Crystal record: LaRhIn4Si2 (P4/mmm)

This crystal was derived from LaRhAl4Si2 (P4/mmm; itself a constructed crystal) by replacing Al by In.

Structure relaxed by r2SCAN in a DFT program. Relaxed separately: the hybrid HSE06, PBEsol and the machine-learned potential PET-MAD-S 1.6.

Computing times, on virtual CPUs of a shared AMD EPYC server
Method | k-points | One run
r2SCAN | 9×9×5 | 57 s on 1 CPU
PBEsol | 9×9×5 | 37 s on 1 CPU
r2SCAN+SOC | 9×9×5 | 60 s on 2 CPUs
HSE06 | 9×9×5 | 76 s on 8 CPUs
PET-MAD-S 1.6 | n/a | under 1 s on 1 CPU
PBEsol+DMFT (w2dynamics) | 8×8×4 | not given
One run is the wall time to compute the 8-atom cell from scratch, at fixed geometry with those k-points, plus any analysis of its bands, orbitals and charges, which differs between methods. DMFT's k-points and times are for primitive cells, which can have fewer atoms, and one run covers its bands and all the iterations of its loop.

HSE06 tends to make a metal's bands too wide and its moments too large, so a GGA is often nearer to measurement. The density of states is a broadened average over interpolated bands, and can be 20% or more from the value at the Fermi level itself.

Property | r2SCAN | HSE06 | PBEsol | PET-MAD-S 1.6
Formation energy (eV/atom) | −0.413 | −0.431 | −0.361 | −0.441
Volume per atom (Å³) | 22.21 | 22.07 | 21.66 | 21.89
Bulk modulus (GPa) | 83 | 84 | 85 | 83
Density of states at E_F (states/eV per atom) | 0.29 | 0.23 | 0.32 | n/a
Shear modulus (GPa) | 29 | 30 | 29 | 28
Debye temperature from elasticity (K) | 239 | 245 | 241 | 237
Highest phonon at Γ (cm⁻¹) | n/a | 485 | 480 | 473

It has no band gap in r2SCAN. It has none in HSE06 either. Dynamical mean-field theory (PBEsol+DMFT in w2dynamics; U = 4.5 eV and J = 0.67 eV on Rh d; no 4f states) describes the paramagnet at 600 K. Such results depend on U and J. The paramagnet is a Fermi liquid. It has a mass enhancement of 1.0 and no large unscreened d moment.

At 0 K, PBEsol finds no imaginary vibration at the zone centre.

The crystal is tetragonal, P4/mmm (No. 123), with a = 4.550 Å, c = 8.581 Å. Its sites are In 4i (0, 1/2, 0.325); Si 2h (1/2, 1/2, 0.132); Rh 1b (0, 0, 1/2); La 1a (0, 0, 0).